Relaxed point defects in Zn3Ti2O7 (Cmc21)

Each is one defect in a periodic cell, named by the atoms that it adds and removes. Nearby atoms may have rearranged, and its site needn't be the most stable one. Unless it was free, the lattice is the bulk crystal's, which may come from another functional.

Zn in place of one Ti atom (O56Ti15Zn25, charge -1, atomic moments summing to 0.9 μB), loosely relaxed in r2SCAN:
96
Lattice="0 0 10.4519 9.0433 2.5842 5.226 0 10.3368 5.226" pbc="T T T"
Zn 1.846 1.274 2.677
O 1.347 3.089 3.63
O 2.345 5.565 4.351
O 3.701 3.305 4.923
Zn 0.041 1.255 5.098
Zn 0.019 6.428 5.143
Ti 1.84 3.855 5.229
Zn 3.602 1.406 5.529
Zn 3.598 6.562 5.537
Zn 5.445 3.978 5.555
O 0.006 9.665 5.647
O 1.408 2.193 6.223
O 7.631 4.806 6.234
O 1.4 7.369 6.237
O 6.683 2.2 6.932
O 6.693 7.36 6.933
O 2.408 9.849 6.939
O 2.325 4.799 6.968
O 3.709 1.845 7.526
O 5.315 4.429 7.542
O 3.715 7.028 7.545
O 5.359 9.606 7.549
Zn 0.03 3.911 7.721
Zn 8.998 6.456 7.687
Zn 0.047 9.094 7.761
Ti 1.881 1.284 7.921
Ti 1.9 6.417 7.902
Ti 7.165 3.872 7.959
Ti 7.195 9.064 7.952
Zn 3.56 3.759 8.149
O 0.001 0.688 8.247
Zn 5.46 6.338 8.168
O 9.04 8.415 8.218
Zn 3.622 8.933 8.19
O 8.988 3.262 8.317
O 1.428 2.97 8.824
O 7.575 5.564 8.824
O 7.657 10.722 8.819
O 1.386 8.126 8.877
O 6.649 2.959 9.555
O 2.329 5.567 9.563
O 6.701 8.145 9.555
O 2.371 10.687 9.611
O 3.705 3.303 10.133
O 5.355 11.065 10.138
O 5.324 5.891 10.175
O 3.718 8.456 10.179
Zn 0.055 6.46 10.323
Ti 1.891 9.074 10.496
Ti 1.88 3.873 10.573
Ti 7.159 6.453 10.564
Ti 7.185 11.626 10.563
Zn 3.589 1.39 10.785
Zn 5.433 3.979 10.779
Zn 3.568 6.549 10.8
Zn 5.463 9.151 10.784
O 9.019 7.07 10.886
O 1.373 2.238 11.418
O 7.635 4.769 11.429
O 7.623 9.956 11.431
O 1.42 7.354 11.471
O 6.68 2.183 12.179
O 2.385 4.789 12.154
O 6.671 7.369 12.166
O 2.317 9.93 12.211
O 3.733 1.884 12.715
O 5.343 4.435 12.771
O 3.704 7.027 12.787
O 5.341 9.626 12.765
Zn 0.053 9.082 12.948
Ti 7.181 3.893 13.17
Ti 1.855 6.498 13.165
Ti 7.176 9.06 13.178
Zn 3.579 3.745 13.371
Zn 5.443 6.354 13.384
Zn 3.604 8.936 13.381
Zn 5.451 11.532 13.407
O 9.026 8.447 13.457
O 7.645 5.554 14.044
O 7.63 10.732 14.045
O 1.398 8.109 14.076
O 6.717 2.992 14.793
O 6.674 8.142 14.772
O 2.352 10.731 14.795
O 5.347 5.884 15.374
O 3.716 8.46 15.356
O 5.34 11.047 15.387
Zn 9.027 3.855 15.576
Ti 7.166 6.476 15.774
Ti 1.906 9.066 15.823
Ti 7.173 11.612 15.796
O 9.038 7.088 16.049
Zn 5.441 9.144 16.013
O 9.024 12.221 16.104
O 7.633 9.937 16.652
Zn 5.431 11.521 18.607

Ti in place of one O atom (O55Ti17Zn24, charge +2), loosely relaxed in r2SCAN:
96
Lattice="0 0 10.4519 9.0433 2.5842 5.226 0 10.3368 5.226" pbc="T T T"
Ti 1.616 1.329 2.626
O 1.369 2.978 3.541
O 2.304 5.596 4.332
O 3.668 3.36 4.898
Ti 1.829 3.898 5.298
Zn 3.638 6.546 5.436
Zn 5.443 4.002 5.485
Zn 3.509 1.516 5.715
O 1.418 2.214 6.211
O 7.644 4.791 6.222
O 1.37 7.395 6.242
O 6.662 2.157 6.965
O 2.217 4.675 6.967
O 6.7 7.348 6.971
O 2.481 9.963 6.978
O 3.692 6.727 7.407
O 5.33 4.403 7.495
O 5.196 9.531 7.541
O 3.726 1.911 7.627
Zn 0.099 3.884 7.666
Zn 8.968 6.528 7.7
Ti 7.129 3.869 7.906
Ti 1.749 6.377 7.857
Ti 7.188 9.106 7.934
Ti 1.936 1.306 8.019
Zn 3.381 8.465 8.027
Zn 5.469 6.308 8.127
O 8.984 3.158 8.165
Zn 3.589 3.823 8.19
O 9.013 8.466 8.191
O 0.07 0.728 8.33
Ti 4.163 10.724 8.543
O 7.636 5.517 8.848
O 1.455 8.09 8.775
O 1.438 2.959 8.864
O 7.609 10.655 8.917
O 2.353 5.565 9.542
O 2.458 10.849 9.473
O 6.696 3.003 9.58
O 6.676 8.172 9.565
O 5.337 5.92 10.124
O 3.724 8.518 10.061
O 3.705 3.321 10.192
O 5.215 11.019 10.204
Zn 9.002 9.112 10.32
Zn 9.038 3.885 10.36
Ti 1.895 3.971 10.508
Ti 7.16 6.561 10.481
Ti 1.843 9.022 10.565
O 0.085 9.691 10.633
Ti 7.099 11.663 10.558
Zn 5.443 4.047 10.705
Zn 3.592 6.611 10.728
O 9.018 7.13 10.77
O 9.028 12.228 10.834
O 0.009 4.49 10.866
Zn 5.433 9.108 10.872
Zn 3.619 1.466 10.972
O 1.48 2.191 11.421
O 1.382 7.395 11.406
O 7.713 4.883 11.461
O 7.591 9.975 11.491
O 2.374 9.99 12.124
O 7.137 2.256 12.162
O 2.36 4.771 12.187
O 6.63 7.362 12.169
O 5.404 4.33 12.721
O 3.677 7.036 12.721
O 5.309 9.617 12.855
Zn 9.001 11.52 12.902
Ti 7.384 4.07 13.114
Zn 5.505 2.242 13.168
Ti 1.86 6.472 13.166
Ti 7.113 9.01 13.155
Zn 3.463 3.594 13.321
Zn 5.389 6.281 13.314
O 9.006 8.394 13.448
Zn 3.538 8.934 13.387
Zn 5.434 11.526 13.463
O 1.389 8.152 14.043
O 7.718 5.62 14.065
O 7.66 10.664 14.105
O 6.676 2.959 14.742
O 6.724 8.178 14.844
O 2.417 10.735 14.82
O 5.384 5.888 15.285
O 3.687 8.462 15.383
O 5.357 11.13 15.465
Zn 9.037 3.858 15.6
Zn 8.958 9.033 15.583
Ti 7.222 11.659 15.727
Ti 7.16 6.509 15.799
Ti 1.883 9.094 15.785
Zn 5.418 9.197 15.965
O 7.59 9.988 16.721
Zn 8.942 11.703 18.314

Ti in place of one O atom (O55Ti17Zn24, charge +4), loosely relaxed in r2SCAN:
96
Lattice="0 0 10.4519 9.0433 2.5842 5.226 0 10.3368 5.226" pbc="T T T"
Ti 1.63 1.359 2.736
O 0.002 0.619 2.996
O 1.452 3.029 3.549
O 2.319 5.577 4.301
O 3.675 3.403 5.028
Ti 1.824 3.895 5.355
Zn 3.62 6.49 5.43
Zn 5.466 4.036 5.535
Zn 3.59 1.553 5.721
O 1.375 2.198 6.199
O 7.634 4.762 6.224
O 1.39 7.485 6.161
O 6.664 2.2 6.959
O 2.225 4.737 6.983
O 6.751 7.341 6.996
Zn 3.056 8.578 7.14
O 2.944 10.462 7.134
O 3.699 6.836 7.415
O 5.33 4.475 7.567
O 5.298 9.477 7.565
O 3.678 1.911 7.653
Zn 0.036 3.927 7.73
Zn 8.958 6.52 7.724
Ti 1.856 1.254 7.884
Ti 7.084 3.89 7.905
Ti 1.858 6.361 7.998
Ti 7.237 9.083 7.956
Zn 3.591 3.814 8.206
Zn 5.438 6.423 8.172
O 0.001 0.707 8.271
O 0.022 5.876 8.294
O 1.556 8.234 8.662
Ti 4.149 10.211 8.828
O 1.409 2.953 8.864
O 7.688 5.503 8.889
O 7.597 10.683 8.932
O 2.463 5.503 9.525
O 2.452 10.854 9.548
O 6.705 3.005 9.582
O 6.778 8.155 9.592
O 3.832 8.661 10.044
O 3.71 3.223 10.235
O 5.334 5.948 10.151
O 5.25 10.954 10.244
Zn 0.008 1.318 10.326
Zn 8.93 3.857 10.387
Zn 8.963 9.026 10.4
Ti 1.895 3.825 10.499
Ti 7.171 6.485 10.504
Ti 1.837 9.028 10.508
Ti 7.118 11.666 10.527
Zn 3.606 6.694 10.719
Zn 3.546 1.29 10.758
Zn 5.41 4.036 10.756
O 0.078 9.668 10.767
O 9.023 12.275 10.843
O 0.045 4.452 10.89
O 9.026 7.097 10.867
Zn 5.585 9.003 10.997
O 1.509 7.344 11.266
O 1.479 2.16 11.463
O 7.625 4.851 11.488
O 7.624 10.001 11.528
O 2.41 10.002 12.09
O 6.919 2.252 12.162
O 2.406 4.783 12.154
O 6.647 7.421 12.193
O 5.34 4.388 12.771
O 3.686 7.089 12.753
O 5.358 9.641 12.921
Zn 8.977 11.534 12.864
Ti 1.916 6.338 13.071
Zn 5.296 2.05 13.218
Ti 7.259 4.014 13.158
Ti 7.172 9.055 13.225
Zn 5.415 6.332 13.33
O 0.022 5.872 13.421
Zn 3.592 8.981 13.352
Zn 5.429 11.558 13.423
Zn 3.528 3.746 13.454
O 1.275 8.176 13.807
O 7.688 5.593 14.079
O 7.676 10.726 14.113
O 6.598 2.925 14.749
O 2.31 10.655 14.746
O 6.777 8.194 14.891
O 5.39 5.923 15.32
Ti 1.627 8.958 15.359
O 5.361 11.068 15.441
O 3.586 8.491 15.461
Zn 8.957 8.984 15.641
Ti 7.14 11.652 15.723
Ti 7.177 6.487 15.814
Zn 5.426 9.148 15.972
O 7.684 10.03 16.764
Zn 8.766 11.693 18.062

Ti in place of one O atom (O55Ti17Zn24, charge +6), loosely relaxed in r2SCAN:
96
Lattice="0 0 10.4519 9.0433 2.5842 5.226 0 10.3368 5.226" pbc="T T T"
O 0.085 0.592 2.973
Ti 1.873 1.133 2.967
O 0.003 5.841 2.982
O 1.455 2.906 3.5
O 2.382 5.521 4.329
O 3.615 3.29 5.098
Ti 1.671 8.942 5.256
Ti 1.753 3.859 5.432
Zn 3.612 6.678 5.414
Zn 5.386 3.988 5.54
Zn 3.662 1.402 5.649
O 7.96 4.794 6.197
O 1.297 7.33 6.166
O 1.242 2.221 6.304
O 6.679 2.239 6.976
O 2.163 4.712 7.037
O 6.772 7.325 6.973
O 2.348 9.976 6.965
O 3.593 7.017 7.398
O 5.31 9.527 7.538
O 3.647 1.834 7.623
O 5.411 4.473 7.575
Zn 9.033 6.487 7.745
Ti 7.398 3.904 7.757
Ti 1.864 1.217 7.892
Zn 3.575 3.752 7.949
Zn 0.07 3.897 7.864
Ti 1.768 6.551 7.856
Zn 5.349 6.469 7.978
Ti 7.192 9.021 7.968
Zn 3.564 8.871 8.157
Zn 5.571 11.316 8.296
O 1.358 8.167 8.818
O 7.606 10.74 8.844
O 7.696 5.462 8.881
O 1.351 2.876 9.091
O 6.877 2.973 9.546
O 2.427 5.663 9.515
O 6.797 8.264 9.631
Zn 5.56 4.329 9.668
O 2.391 10.749 9.711
O 5.328 6.159 9.97
Zn 0.076 1.274 10.134
O 3.838 3.448 10.166
O 3.651 8.513 10.161
O 5.336 11.043 10.22
Zn 8.858 9.017 10.323
Ti 1.89 4.194 10.391
Zn 8.821 3.867 10.458
Ti 7.17 6.489 10.551
Ti 1.831 8.951 10.582
Ti 7.128 11.698 10.572
O 0.038 4.513 10.807
Zn 3.652 6.634 10.814
O 8.994 7.084 10.803
Zn 5.403 9.14 10.789
O 8.994 12.245 10.86
O 1.364 7.349 11.444
O 7.414 4.84 11.482
O 7.636 10.037 11.545
Ti 4.834 2.81 11.625
O 2.287 4.728 12.147
O 6.545 2.193 12.195
O 6.604 7.386 12.169
O 2.307 9.921 12.248
O 3.684 1.876 12.663
O 5.118 4.286 12.756
O 3.685 6.976 12.781
O 5.321 9.648 12.815
Zn 8.921 11.56 12.913
Ti 1.837 6.417 13.15
Ti 7.108 8.999 13.085
Ti 7.176 3.913 13.192
O 8.921 3.251 13.359
Zn 5.432 6.278 13.368
Zn 3.617 8.88 13.363
Zn 5.455 11.548 13.436
O 9.016 8.446 13.486
Zn 3.348 3.981 13.683
O 7.57 5.573 14.02
O 1.373 8.101 14.05
O 7.55 10.705 14.112
O 6.647 3.012 14.812
O 6.726 8.139 14.825
O 1.995 10.779 14.873
O 5.365 5.885 15.396
O 3.672 8.664 15.371
O 5.253 11.337 15.516
Zn 8.919 9.049 15.557
Ti 7.174 6.526 15.746
Ti 7.264 11.618 15.701
Zn 5.544 9.144 16.024
Zn 3.509 10.857 16.059
O 9.027 12.243 16.131
O 7.565 9.982 16.686
Zn 9.007 11.615 18.171

Ti in place of one O atom (O55Ti17Zn24, charge +3, atomic moments summing to 0.9 μB), loosely relaxed in r2SCAN:
96
Lattice="0 0 10.4519 9.0433 2.5842 5.226 0 10.3368 5.226" pbc="T T T"
Ti 1.68 1.303 2.669
O 0.019 0.636 2.998
O 1.464 3.014 3.513
O 2.386 5.544 4.265
O 3.666 3.349 5.022
Ti 1.792 3.835 5.342
Zn 3.63 6.53 5.431
Zn 5.445 4.007 5.515
O 0 9.673 5.628
Zn 3.542 1.505 5.752
O 1.349 2.174 6.177
O 7.694 4.769 6.225
O 1.395 7.371 6.182
O 2.527 10.094 6.887
O 6.712 2.185 6.986
O 2.197 4.662 6.988
O 6.749 7.33 6.997
O 3.691 6.741 7.4
O 5.359 4.441 7.527
O 5.263 9.469 7.509
O 3.678 1.923 7.661
Zn 0.017 3.884 7.727
Zn 8.992 6.527 7.72
Zn 3.27 8.522 7.765
Ti 7.133 3.897 7.878
Ti 1.766 6.355 7.868
Ti 7.213 9.077 7.945
Ti 1.865 1.301 7.953
Zn 5.456 6.367 8.145
Zn 3.611 3.837 8.177
O -0.001 0.679 8.263
O 1.469 8.148 8.72
Ti 4.321 10.465 8.78
O 1.362 2.909 8.88
O 7.69 5.509 8.882
O 7.604 10.674 8.924
O 2.387 5.543 9.51
O 2.529 10.859 9.461
O 6.75 3.015 9.58
O 6.746 8.176 9.583
O 3.786 8.592 9.979
O 5.333 5.948 10.117
O 3.721 3.295 10.174
Zn 8.95 9.055 10.346
Zn 0.077 1.316 10.358
Zn 8.884 3.856 10.366
O 5.28 10.973 10.389
Ti 1.93 3.941 10.504
Ti 7.164 6.502 10.513
Ti 1.861 9.042 10.524
Ti 7.123 11.665 10.533
Zn 5.447 4.058 10.71
Zn 3.586 6.665 10.691
Zn 3.545 1.349 10.823
O 9.025 7.101 10.811
O 0.079 9.673 10.763
O 0.033 4.457 10.869
Zn 5.489 8.978 10.984
O 1.462 7.393 11.342
O 1.585 2.178 11.444
O 7.599 4.868 11.506
O 7.636 9.993 11.529
O 2.346 4.852 12.119
O 2.435 10.012 12.062
O 6.918 2.256 12.153
O 6.622 7.412 12.167
O 3.701 7.079 12.714
O 5.289 4.347 12.754
O 5.343 9.63 12.923
Zn 8.978 11.576 12.892
Zn 5.151 2.249 12.974
Ti 1.889 6.478 13.126
Ti 7.28 3.964 13.194
Ti 7.157 9.076 13.195
Zn 5.423 6.316 13.328
O 0.017 5.892 13.429
Zn 3.555 8.978 13.375
Zn 5.434 11.558 13.422
Zn 3.412 3.948 13.523
O 9.024 8.404 13.477
O 1.369 8.193 13.978
O 7.652 5.579 14.067
O 7.675 10.699 14.121
O 2.345 10.683 14.731
O 6.613 2.939 14.754
O 6.774 8.183 14.88
O 5.393 5.894 15.317
O 3.667 8.461 15.386
O 5.349 11.107 15.436
Zn 8.973 8.998 15.624
Ti 1.814 9.021 15.652
Ti 7.167 11.657 15.747
Ti 7.174 6.504 15.802
Zn 5.415 9.172 15.943
O 7.673 10.023 16.755
Zn 8.877 11.66 18.149

Ti in place of one O atom (O55Ti17Zn24, charge +5, atomic moments summing to 0.7 μB), loosely relaxed in r2SCAN:
96
Lattice="0 0 10.4519 9.0433 2.5842 5.226 0 10.3368 5.226" pbc="T T T"
Ti 1.633 1.361 2.733
O 0.008 0.615 2.995
O 0.032 5.872 2.989
O 1.51 3.035 3.515
O 2.383 5.532 4.248
O 3.703 3.33 4.994
Ti 1.824 3.866 5.377
Zn 3.612 6.501 5.417
Zn 5.453 4.032 5.559
Zn 3.57 1.509 5.737
O 0.003 4.483 5.651
O 1.385 7.47 6.116
O 1.362 2.177 6.174
O 7.64 4.765 6.235
O 2.278 4.747 6.948
O 6.657 2.199 6.964
O 6.757 7.333 7.013
Zn 3.032 8.637 7.084
O 3.03 10.55 7.153
O 3.693 6.894 7.392
O 5.335 4.49 7.579
O 5.308 9.459 7.582
O 3.663 1.913 7.664
Zn 0.002 3.957 7.745
Zn 8.975 6.523 7.727
Ti 1.845 1.269 7.883
Ti 7.081 3.896 7.913
Ti 1.883 6.37 7.976
Ti 7.243 9.093 7.952
Zn 3.602 3.819 8.22
Zn 5.407 6.444 8.17
O 0.034 5.9 8.281
O 1.593 8.265 8.635
O 1.387 2.96 8.839
O 7.728 5.485 8.907
Ti 4.154 10.111 8.891
O 7.593 10.689 8.932
O 2.482 5.494 9.484
O 2.457 10.825 9.542
O 6.709 3.002 9.588
O 6.799 8.145 9.598
O 5.336 5.94 10.148
O 3.858 8.634 10.061
O 3.7 3.213 10.245
O 5.245 10.981 10.171
Zn 0.005 1.317 10.329
Zn 8.884 3.859 10.367
Zn 8.947 8.989 10.4
Ti 1.88 3.815 10.492
Ti 7.161 6.473 10.498
Ti 1.803 9.052 10.511
Ti 7.185 11.652 10.57
Zn 3.53 1.281 10.701
Zn 3.599 6.663 10.728
Zn 5.402 4.019 10.782
O 0.06 9.668 10.778
O 0.031 4.453 10.874
O 9.03 12.273 10.855
Zn 5.627 8.977 11.012
O 1.511 7.345 11.239
O 1.466 2.162 11.455
O 7.583 4.832 11.499
O 7.612 10.002 11.515
O 2.374 4.828 12.092
O 2.423 10.009 12.076
O 6.863 2.226 12.17
O 6.669 7.409 12.2
O 5.29 4.327 12.801
O 3.698 7.078 12.754
O 5.363 9.644 12.896
Zn 8.989 11.541 12.91
Ti 1.895 6.37 13.042
Ti 7.276 4.019 13.172
Zn 5.437 6.32 13.338
Zn 3.605 8.973 13.324
Ti 7.172 9.051 13.263
Zn 5.385 2.073 13.43
Zn 5.421 11.554 13.408
O 9.026 3.285 13.484
Zn 3.482 3.99 13.535
O 1.269 8.179 13.759
O 7.663 5.595 14.077
O 7.676 10.717 14.121
O 2.262 10.66 14.742
O 6.627 2.948 14.785
O 6.76 8.192 14.893
O 5.384 5.918 15.33
Ti 1.613 8.937 15.32
O 3.567 8.513 15.447
O 5.346 11.054 15.42
Zn 8.958 8.983 15.631
Ti 7.102 11.653 15.735
Ti 7.169 6.474 15.845
Zn 5.422 9.146 15.988
O 7.685 10.021 16.763
Zn 8.742 11.693 18.05

Ti in place of one Zn atom (O56Ti17Zn23, charge +2), loosely relaxed in r2SCAN:
96
Lattice="0 0 10.4519 9.0433 2.5842 5.226 0 10.3368 5.226" pbc="T T T"
Zn 0.004 3.88 2.5
Ti 1.849 1.28 2.739
O 0.002 0.631 3.006
O 0.001 5.831 2.985
O 1.393 2.933 3.635
O 2.343 5.599 4.381
O 3.701 3.354 4.918
Zn 0.001 1.316 5.107
Ti 1.864 3.944 5.313
Zn 3.613 1.457 5.506
Zn 5.45 4.037 5.509
Zn 3.627 6.639 5.512
O 0.004 9.932 5.504
O 0.003 4.533 5.585
O 7.749 4.77 6.217
O 1.391 2.235 6.263
O 1.358 7.459 6.267
O 6.731 2.167 6.993
O 2.306 4.723 7.01
O 6.718 7.322 6.998
O 2.329 9.922 6.98
O 3.71 1.858 7.532
O 5.389 4.438 7.499
O 3.681 6.995 7.505
O 5.35 9.581 7.543
Ti 1.915 1.255 7.841
Ti 1.835 6.458 7.896
Ti 7.198 3.872 7.972
Ti 7.197 9.075 7.961
Zn 3.65 3.77 8.122
Zn 5.424 6.34 8.15
Zn 3.602 8.898 8.133
O 0.002 0.656 8.219
O 0.002 5.813 8.198
O 7.666 5.512 8.874
O 1.389 8.107 8.874
O 7.676 10.687 8.897
O 1.261 2.825 8.978
O 6.705 3.003 9.6
O 2.327 5.586 9.583
O 6.713 8.187 9.625
O 2.333 10.756 9.592
Ti 0 1.515 10.122
O 3.671 3.34 10.101
O 5.35 5.928 10.14
O 3.693 8.517 10.135
O 5.365 11.141 10.122
Zn 9.033 9.101 10.341
Ti 1.882 3.975 10.549
Ti 7.179 6.522 10.539
Ti 1.849 9.043 10.523
Ti 7.182 11.719 10.556
Zn 3.589 1.443 10.738
Zn 5.404 4.029 10.727
Zn 5.42 9.235 10.737
Zn 3.604 6.619 10.752
O 1.299 2.179 11.429
O 7.665 4.824 11.504
O 1.4 7.4 11.475
O 7.699 10.06 11.52
O 6.695 2.165 12.232
O 2.323 4.742 12.207
O 6.745 7.307 12.244
O 2.351 9.925 12.213
O 3.66 1.858 12.724
O 3.684 7.006 12.749
O 5.367 9.589 12.732
O 5.338 4.434 12.75
Zn 9.038 6.427 12.94
Zn 9.027 11.609 12.978
Ti 7.132 3.842 13.073
Ti 7.202 9.039 13.132
Ti 1.839 6.49 13.174
Zn 3.588 3.756 13.383
Zn 5.413 6.34 13.362
Zn 3.633 8.9 13.362
Zn 5.454 11.491 13.379
O 1.384 8.111 14.102
O 7.65 10.682 14.127
O 7.772 5.413 14.213
O 6.794 3.059 14.846
O 6.721 8.175 14.822
O 2.251 10.805 14.834
O 5.367 5.935 15.343
O 3.689 8.55 15.356
O 5.339 11.102 15.375
Zn 9.035 9.069 15.582
Ti 7.161 6.555 15.789
Ti 1.87 9.127 15.779
Ti 7.186 11.633 15.762
Zn 5.445 9.205 15.993
O 9.042 7.116 16.068
O 9.039 12.271 16.08
O 7.637 9.986 16.721
Zn 9.042 11.625 18.188
Zn 5.386 11.486 18.583

Ti in place of one Zn atom (O56Ti17Zn23, charge +3, atomic moments summing to 0.9 μB), loosely relaxed in r2SCAN:
96
Lattice="0 0 10.4519 9.0433 2.5842 5.226 0 10.3368 5.226" pbc="T T T"
Zn 0.005 3.873 2.546
Ti 1.846 1.272 2.743
O 0.006 5.833 2.994
O 1.399 2.928 3.65
O 2.355 5.61 4.393
O 3.71 3.371 4.925
Zn 0 1.323 5.1
Ti 1.868 3.947 5.311
Zn 3.62 1.477 5.488
Zn 5.466 4.045 5.507
Zn 3.66 6.646 5.492
O 0.005 9.917 5.534
O 0.004 4.536 5.571
O 7.743 4.795 6.216
O 1.381 2.244 6.276
O 1.362 7.469 6.265
O 6.72 2.166 6.995
O 2.281 4.71 7.031
O 6.712 7.319 7.033
O 2.337 9.921 6.983
O 3.688 1.847 7.526
O 5.382 4.44 7.495
O 3.684 6.985 7.483
O 5.357 9.568 7.535
Ti 1.904 1.189 7.801
Ti 1.836 6.448 7.896
Ti 7.189 3.859 7.981
Ti 7.206 9.096 7.984
Zn 3.647 3.759 8.093
Zn 3.611 8.885 8.122
O 0 0.634 8.218
O 9.039 3.216 8.23
O 0.004 5.815 8.2
Zn 5.404 6.322 8.168
O 7.662 5.504 8.892
O 1.379 8.106 8.867
O 7.682 10.69 8.902
O 1.15 2.825 8.985
O 6.689 3.016 9.607
O 2.313 5.602 9.603
O 6.714 8.194 9.641
O 2.332 10.77 9.596
O 3.619 3.333 10.064
O 3.688 8.525 10.119
O 5.369 11.156 10.106
O 5.345 5.924 10.152
Zn 9.034 9.102 10.355
Ti 7.173 6.521 10.535
Ti 1.834 9.037 10.497
Ti 1.87 4.018 10.609
Ti 7.177 11.723 10.56
Zn 3.586 1.444 10.731
Zn 5.368 4.02 10.713
Zn 5.405 9.25 10.73
Zn 3.604 6.641 10.755
O 1.291 2.206 11.433
O 7.676 4.828 11.516
O 1.401 7.41 11.48
O 7.7 10.072 11.523
O 6.688 2.133 12.232
O 2.33 4.741 12.234
O 2.358 9.901 12.211
O 6.778 7.29 12.269
O 3.654 1.865 12.71
O 5.353 4.414 12.737
O 5.372 9.583 12.721
O 3.693 6.994 12.751
Zn 9.028 6.447 12.867
Zn 0.001 9.018 12.946
Zn 9.023 11.604 12.942
Ti 7.146 3.768 13.025
Ti 7.203 9.028 13.136
Ti 1.837 6.511 13.197
Zn 5.425 6.321 13.34
Zn 3.607 3.745 13.393
Zn 3.65 8.884 13.357
Zn 5.438 11.481 13.369
O 1.39 8.118 14.102
O 7.656 10.685 14.122
O 7.873 5.408 14.213
O 6.825 3.092 14.848
O 6.734 8.19 14.843
O 2.235 10.835 14.835
O 5.418 5.931 15.306
O 3.693 8.56 15.347
Ti 9.04 4.058 15.391
O 5.339 11.112 15.365
Zn 9.041 9.087 15.572
Ti 7.199 11.618 15.741
Ti 1.877 9.132 15.786
Ti 7.171 6.604 15.861
Zn 5.442 9.226 15.986
O 9.04 7.139 16.087
O 9.038 12.274 16.071
O 7.645 9.994 16.725
Zn 5.36 11.462 18.563

Ti in place of one Zn atom (O56Ti17Zn23, charge +1, atomic moments summing to 0.9 μB), loosely relaxed in r2SCAN:
96
Lattice="0 0 10.4519 9.0433 2.5842 5.226 0 10.3368 5.226" pbc="T T T"
Zn 0.002 3.892 2.514
Ti 1.851 1.278 2.711
O 0.004 5.844 3.006
O 1.401 2.952 3.638
O 2.346 5.6 4.383
O 3.712 3.354 4.923
Zn 0.003 1.313 5.101
Ti 1.869 3.931 5.305
Zn 3.613 1.454 5.509
Zn 5.464 4.015 5.528
Zn 3.628 6.644 5.515
O 0.005 4.523 5.602
O 0.004 9.838 5.58
O 1.403 2.234 6.243
O 7.702 4.797 6.253
O 1.37 7.449 6.262
O 6.705 2.189 6.984
O 2.307 4.732 7.009
O 6.714 7.358 6.996
O 2.347 9.945 6.972
O 3.704 1.863 7.538
O 5.368 4.45 7.523
O 3.688 7.008 7.511
O 5.343 9.593 7.55
Ti 1.903 1.237 7.832
Ti 1.859 6.438 7.924
Ti 7.188 9.059 7.947
Ti 7.191 3.869 7.953
Zn 3.637 3.771 8.139
Zn 5.437 6.351 8.148
Zn 3.595 8.911 8.138
O 0.001 0.649 8.158
O 0.001 5.833 8.222
O 9.042 3.23 8.252
O 1.268 2.849 8.942
O 7.659 5.529 8.878
O 1.392 8.125 8.865
O 7.665 10.699 8.882
O 6.692 3.002 9.599
O 2.332 5.587 9.58
O 6.713 8.19 9.626
O 2.343 10.754 9.587
O 3.666 3.327 10.116
O 5.345 5.927 10.148
O 3.698 8.507 10.14
O 5.369 11.15 10.127
Zn -0.001 6.485 10.35
Zn 9.038 9.079 10.352
Ti 7.173 6.513 10.537
Ti 1.852 9.054 10.504
Ti 1.849 3.912 10.551
Ti 7.217 11.698 10.554
Zn 3.585 1.423 10.745
Zn 5.395 4.024 10.733
Zn 5.423 9.242 10.739
Zn 3.593 6.607 10.77
O 1.329 2.211 11.47
O 7.66 4.823 11.483
O 1.406 7.402 11.473
O 7.689 10.047 11.51
O 6.679 2.165 12.218
O 2.329 4.773 12.204
O 6.747 7.314 12.242
O 2.366 9.927 12.202
O 3.674 1.869 12.737
O 5.36 9.597 12.733
O 5.341 4.436 12.757
O 3.701 7.01 12.764
Zn 9.04 6.448 12.92
Zn 9.028 11.608 12.937
Ti 7.142 3.824 13.055
Ti 1.853 6.471 13.165
Ti 7.182 9.023 13.16
Zn 3.583 3.762 13.377
Zn 5.433 6.339 13.382
Zn 3.626 8.899 13.367
Zn 5.452 11.498 13.376
O 1.397 8.123 14.087
O 7.641 10.704 14.111
O 7.755 5.44 14.174
O 6.842 3.078 14.847
O 6.709 8.175 14.815
O 2.216 10.82 14.836
Ti 9.035 4.092 15.325
O 5.368 5.923 15.361
O 3.685 8.555 15.359
O 5.334 11.086 15.375
Ti 7.183 11.638 15.747
Ti 7.19 6.496 15.791
Ti 1.838 9.107 15.775
Zn 5.443 9.187 16.005
O 9.04 7.128 16.082
O 9.04 12.261 16.071
O 7.642 9.988 16.714
Zn 9.041 11.611 18.168
Zn 5.397 11.49 18.589
